Relaxed structures: Fm-3m CaF2(111) on F-43m ZnS(111)B

4 cells of CaF2(111) on 4 of ZnS(111)B, with [1-10] along [10-1]; the film is strained by −1.0% and −1.0% in the plane and +1.1% along its normal. The learned potential PET-MAD placed the film on the substrate, for up to three pairs of terminations. DFT then relaxed up to 6 Å on each side of the interface, with the rest of the substrate held and the rest of the film rigid, and the same atoms of each slab alone.

The interface (24 Ca, 48 F, 32 S and 32 Zn atoms), relaxed in r2SCAN+rVV10:
136
Lattice="7.595 0 0 3.7975 6.5775 0 0 0 56" pbc="T T F"
Zn 5.695 1.235 6.974
Zn 3.918 4.321 6.972
Zn 7.482 4.325 6.974
S 3.657 2.116 7.072
S 7.733 2.116 7.073
S 9.497 5.485 7.117
S 5.697 5.645 7.076
Zn 3.785 2.186 9.394
Zn 7.609 2.187 9.395
Zn 5.697 5.496 9.396
Zn 9.496 5.483 9.495
S 0.006 0.004 10.222
S 3.794 0.004 10.222
S 1.9 3.284 10.222
S 5.697 3.288 10.206
Zn 0 0 12.54
Zn 3.798 0 12.54
Zn 1.899 3.289 12.54
Zn 5.696 3.289 12.54
S 1.899 1.096 13.315
S 5.696 1.096 13.315
S 3.798 4.385 13.315
S 7.595 4.385 13.315
Zn 1.899 1.096 15.641
Zn 5.696 1.096 15.641
Zn 3.798 4.385 15.641
Zn 7.595 4.385 15.641
S 3.798 2.192 16.416
S 7.595 2.192 16.416
S 5.696 5.481 16.416
S 9.494 5.481 16.416
Zn 3.798 2.192 18.742
Zn 7.595 2.192 18.742
Zn 5.696 5.481 18.742
Zn 9.494 5.481 18.742
S 0 0 19.517
S 3.798 0 19.517
S 1.899 3.289 19.517
S 5.696 3.289 19.517
Zn 0 0 21.842
Zn 3.798 0 21.842
Zn 1.899 3.289 21.842
Zn 5.696 3.289 21.842
S 1.899 1.096 22.617
S 5.696 1.096 22.617
S 3.798 4.385 22.617
S 7.595 4.385 22.617
Zn 1.893 1.1 24.941
Zn 5.705 1.1 24.941
Zn 7.596 4.377 24.941
Zn 3.799 4.385 24.951
S 3.799 2.186 25.693
S 5.703 5.484 25.693
S 9.49 5.484 25.693
S 7.597 2.192 25.776
Zn 3.8 2.045 28.001
Zn 5.827 5.555 28.001
Zn 9.369 5.555 28.001
Zn 7.598 2.193 28.114
S 1.926 3.303 28.864
S 5.676 3.303 28.863
S 3.801 6.55 28.864
S 3.801 0 28.99
Zn 3.801 4.385 29.605
F 3.806 4.386 31.524
F 1.884 1.111 31.606
F 5.729 1.11 31.606
F 7.604 4.358 31.606
Ca 3.807 0.001 32.246
Ca 7.604 0.067 32.375
Ca 5.762 3.256 32.375
Ca 9.446 3.256 32.376
F 3.807 2.239 33.122
F 5.665 5.458 33.121
F 9.543 5.459 33.122
F 7.604 2.193 33.205
F 3.807 0.001 34.634
F 0.01 0.011 34.706
F 1.899 3.284 34.706
F 5.715 3.284 34.706
Ca 3.807 2.189 35.479
Ca 7.605 2.193 35.531
Ca 5.71 5.484 35.478
Ca 9.5 5.484 35.479
F 1.919 1.091 36.29
F 5.695 1.091 36.29
F 3.807 4.386 36.279
F 7.605 4.398 36.29
F 3.808 2.193 37.848
F 7.605 2.193 37.848
F 5.706 5.482 37.848
F 9.504 5.482 37.848
Ca 1.909 1.097 38.65
Ca 5.706 1.097 38.65
Ca 3.808 4.386 38.65
Ca 7.605 4.386 38.65
F 0.01 0.001 39.452
F 3.808 0.001 39.452
F 1.909 3.289 39.452
F 5.706 3.289 39.452
F 1.909 1.097 41.018
F 5.706 1.097 41.018
F 3.808 4.386 41.018
F 7.605 4.386 41.018
Ca 0.01 0.001 41.819
Ca 3.808 0.001 41.819
Ca 1.909 3.29 41.819
Ca 5.706 3.29 41.819
F 3.808 2.193 42.621
F 7.605 2.193 42.621
F 5.706 5.482 42.621
F 9.504 5.482 42.621
F 1.909 3.288 44.189
F 5.706 3.288 44.189
F 3.808 6.577 44.189
F 7.605 6.577 44.189
Ca 3.804 2.193 44.996
Ca 7.602 2.193 44.996
Ca 5.703 5.482 44.996
Ca 9.5 5.482 44.996
F 1.909 1.097 45.797
F 5.707 1.097 45.797
F 3.808 4.386 45.797
F 7.605 4.386 45.797
F 3.811 2.193 47.338
F 7.608 2.193 47.338
F 5.71 5.482 47.338
F 9.507 5.482 47.338
Ca 1.91 1.096 48.146
Ca 5.708 1.096 48.146
Ca 3.809 4.385 48.146
Ca 7.607 4.385 48.146
F 0.013 0.003 48.975
F 3.811 0.003 48.975
F 1.912 3.292 48.975
F 5.71 3.292 48.975

The strained slab of Fm-3m CaF2(111) alone (24 Ca and 48 F atoms), relaxed in r2SCAN+rVV10:
72
Lattice="7.595 0 0 3.7975 6.5775 0 0 0 30.72" pbc="T T F"
F 1.913 1.097 6.643
F 5.711 1.097 6.644
F 3.812 4.385 6.644
F 7.61 4.385 6.643
Ca 0.014 0.001 7.46
Ca 3.812 0 7.46
Ca 1.914 3.289 7.46
Ca 5.711 3.289 7.46
F 3.812 2.193 8.265
F 7.609 2.193 8.265
F 5.71 5.482 8.265
F 9.508 5.482 8.265
F 0.014 0.001 9.807
F 3.811 0.001 9.807
F 1.912 3.29 9.807
F 5.71 3.289 9.807
Ca 3.811 2.193 10.611
Ca 7.608 2.193 10.611
Ca 5.71 5.482 10.611
Ca 9.507 5.482 10.611
F 1.912 1.097 11.412
F 5.709 1.097 11.412
F 3.811 4.386 11.412
F 7.608 4.386 11.412
F 3.81 2.194 12.973
F 7.607 2.194 12.973
F 5.708 5.482 12.973
F 9.506 5.482 12.973
Ca 1.911 1.097 13.775
Ca 5.708 1.097 13.775
Ca 3.81 4.386 13.775
Ca 7.607 4.386 13.775
F 0.012 0.001 14.577
F 3.81 0.001 14.577
F 1.911 3.29 14.577
F 5.708 3.29 14.577
F 1.911 1.097 16.143
F 5.709 1.097 16.143
F 3.81 4.386 16.143
F 7.607 4.386 16.143
Ca 0.012 0.001 16.945
Ca 3.81 0.001 16.945
Ca 1.911 3.29 16.945
Ca 5.708 3.29 16.945
F 3.81 2.194 17.746
F 7.607 2.194 17.746
F 5.708 5.482 17.746
F 9.506 5.482 17.746
F 0.012 0 19.314
F 3.81 0 19.314
F 1.911 3.288 19.314
F 5.708 3.288 19.314
Ca 3.806 2.193 20.121
Ca 7.604 2.193 20.121
Ca 5.705 5.482 20.121
Ca 9.503 5.482 20.121
F 1.911 1.097 20.922
F 5.709 1.097 20.922
F 3.81 4.386 20.922
F 7.607 4.386 20.922
F 3.813 2.194 22.463
F 7.611 2.194 22.463
F 5.712 5.482 22.463
F 9.509 5.482 22.463
Ca 1.912 1.096 23.271
Ca 5.71 1.096 23.271
Ca 3.811 4.385 23.271
Ca 7.609 4.385 23.271
F 0.016 0.003 24.1
F 3.813 0.003 24.1
F 1.914 3.292 24.1
F 5.712 3.292 24.1

The interface (24 Ca, 48 F, 32 S and 32 Zn atoms), relaxed in r2SCAN+rVV10:
136
Lattice="7.595 0 0 3.7975 6.5775 0 0 0 57.6" pbc="T T F"
S 5.033 0.703 6.66
Zn 3.96 1.877 8.254
Zn 9.3 5.765 8.262
Zn 7.683 2.244 8.961
S 2.047 3.372 9.017
Zn 5.662 5.463 9.229
S 7.522 0.006 9.358
S 5.664 3.227 9.355
S 7.532 6.544 9.628
Zn 1.961 3.324 11.444
Zn 7.583 0.013 11.708
Zn 5.701 3.275 11.706
Zn 7.558 6.557 11.884
S 3.797 4.386 12.434
S 5.692 1.096 12.494
S 1.864 1.172 12.455
S 7.644 4.317 12.454
Zn 1.899 1.096 14.786
Zn 5.696 1.096 14.786
Zn 3.798 4.385 14.786
Zn 7.595 4.385 14.786
S 3.798 2.192 15.561
S 7.595 2.192 15.561
S 5.696 5.481 15.561
S 9.494 5.481 15.561
Zn 3.798 2.192 17.887
Zn 7.595 2.192 17.887
Zn 5.696 5.481 17.887
Zn 9.494 5.481 17.887
S 0 0 18.662
S 3.798 0 18.662
S 1.899 3.289 18.662
S 5.696 3.289 18.662
Zn 0 0 20.987
Zn 3.798 0 20.987
Zn 1.899 3.289 20.987
Zn 5.696 3.289 20.987
S 1.899 1.096 21.762
S 5.696 1.096 21.762
S 3.798 4.385 21.762
S 7.595 4.385 21.762
Zn 1.899 1.096 24.088
Zn 5.696 1.096 24.088
Zn 3.798 4.385 24.088
Zn 7.595 4.385 24.088
S 3.798 2.192 24.863
S 7.595 2.192 24.863
S 5.696 5.481 24.863
S 9.494 5.481 24.863
Zn 3.807 2.196 27.188
Zn 7.576 2.196 27.188
Zn 5.692 5.46 27.188
Zn 9.49 5.477 27.178
S 5.691 3.284 27.927
S 0.013 0.006 27.974
S 3.775 0.005 27.973
S 1.894 3.264 27.973
Zn 9.483 3.718 30.245
Zn 7.964 6.349 30.244
Zn 11.004 6.35 30.244
Zn 5.686 3.279 30.259
S 5.686 1.143 31.137
S 3.837 4.347 31.136
S 7.535 4.347 31.137
F 3.731 2.143 33.468
F 7.641 2.144 33.471
F 5.686 5.528 33.471
F 9.483 5.465 33.498
Ca 5.685 1.073 34.268
Ca 3.782 4.37 34.268
Ca 7.589 4.371 34.268
Ca 1.888 1.079 34.363
F 5.685 3.271 35.044
F 9.483 3.282 35.109
F 7.593 6.555 35.109
F 11.373 6.555 35.109
F 5.685 1.088 36.634
F 3.794 4.362 36.634
F 7.575 4.362 36.634
F 1.887 1.078 36.666
Ca 5.684 3.27 37.431
Ca 9.482 3.276 37.444
Ca 7.588 6.556 37.444
Ca 11.375 6.556 37.444
F 3.787 2.175 38.242
F 7.581 2.175 38.242
F 5.684 5.461 38.241
F 9.482 5.463 38.24
F 5.684 3.271 39.799
F 9.482 3.271 39.799
F 7.583 6.56 39.799
F 11.381 6.56 39.799
Ca 3.786 2.175 40.601
Ca 7.583 2.175 40.601
Ca 5.684 5.463 40.601
Ca 9.482 5.463 40.601
F 1.887 1.078 41.403
F 5.684 1.078 41.403
F 3.786 4.367 41.403
F 7.583 4.367 41.403
F 3.786 2.175 42.968
F 7.583 2.175 42.968
F 5.684 5.463 42.968
F 9.482 5.463 42.968
Ca 1.887 1.079 43.77
Ca 5.685 1.079 43.77
Ca 3.786 4.367 43.77
Ca 7.583 4.367 43.77
F 5.684 3.271 44.572
F 9.482 3.271 44.572
F 7.583 6.56 44.572
F 11.381 6.56 44.572
F 1.887 1.077 46.14
F 5.684 1.077 46.14
F 3.785 4.366 46.14
F 7.583 4.366 46.14
Ca 5.681 3.271 46.947
Ca 9.479 3.271 46.947
Ca 7.58 6.559 46.947
Ca 11.377 6.559 46.947
F 3.786 2.175 47.747
F 7.584 2.175 47.747
F 5.685 5.463 47.747
F 9.482 5.463 47.747
F 1.89 3.271 49.289
F 5.688 3.271 49.289
F 3.789 6.56 49.289
F 7.586 6.56 49.289
Ca 3.787 2.173 50.097
Ca 7.585 2.173 50.097
Ca 5.686 5.462 50.097
Ca 9.483 5.462 50.097
F 1.89 1.081 50.926
F 5.688 1.081 50.926
F 3.789 4.369 50.926
F 7.587 4.369 50.926
